Relaxed structures: GaS on HfNI

In the stack, the two sheets are strained by up to about 3% to share a cell.

The stack (Ga14Hf14I14N14S14), relaxed in r2SCAN+rVV10:
70
Lattice="9.607 0 0 4.8035 8.3199 0 0 0 29.2171" pbc="T T F"
I 2.059 0.396 6.965
I 8.234 1.585 6.965
I 4.803 2.773 6.965
I 10.979 3.962 6.965
I 7.548 5.15 6.965
I 4.117 6.339 6.965
I 10.293 7.528 6.965
Hf 0 0 9.173
Hf 6.176 1.188 9.174
Hf 2.745 2.377 9.174
Hf 8.921 3.566 9.174
Hf 5.49 4.754 9.174
Hf 11.665 5.943 9.174
Hf 8.235 7.131 9.174
N 4.116 0.793 9.587
N 10.293 1.981 9.588
N 6.863 3.169 9.588
N 3.431 4.359 9.588
N 9.606 5.546 9.588
N 6.176 6.736 9.588
N 12.352 7.923 9.588
N 9.606 0 11.33
N 6.174 1.188 11.331
N 2.745 2.379 11.331
N 8.92 3.565 11.332
N 5.492 4.753 11.33
N 11.665 5.942 11.332
N 8.235 7.132 11.331
Hf 4.117 0.793 11.744
Hf 10.293 1.981 11.745
Hf 6.862 3.168 11.744
Hf 3.432 4.358 11.745
Hf 9.607 5.547 11.747
Hf 6.176 6.735 11.744
Hf 12.351 7.924 11.744
I 2.055 0.402 13.947
I 4.121 6.334 13.946
I 8.23 1.581 13.955
I 4.805 2.774 13.964
I 10.977 3.962 13.963
I 7.553 5.154 13.957
I 10.293 7.527 13.962
S 5.802 0.962 17.637
S 9.236 2.155 17.649
S 3.056 3.337 17.641
S 6.482 4.528 17.642
S 9.918 5.717 17.638
S 13.344 6.909 17.654
S 7.172 8.086 17.655
Ga 0.304 0.172 18.702
Ga 3.744 1.35 18.697
Ga 7.167 2.55 18.697
Ga 10.609 3.74 18.699
Ga 4.428 4.923 18.698
Ga 7.864 6.107 18.699
Ga 11.286 7.306 18.701
Ga 0.308 0.172 21.141
Ga 3.741 1.355 21.141
Ga 7.17 2.549 21.14
Ga 10.605 3.738 21.139
Ga 4.428 4.924 21.14
Ga 7.86 6.111 21.14
Ga 11.289 7.304 21.144
S 5.801 0.963 22.193
S 9.23 2.153 22.19
S 3.055 3.339 22.19
S 6.486 4.528 22.191
S 9.917 5.717 22.192
S 13.349 6.905 22.191
S 7.172 8.093 22.191
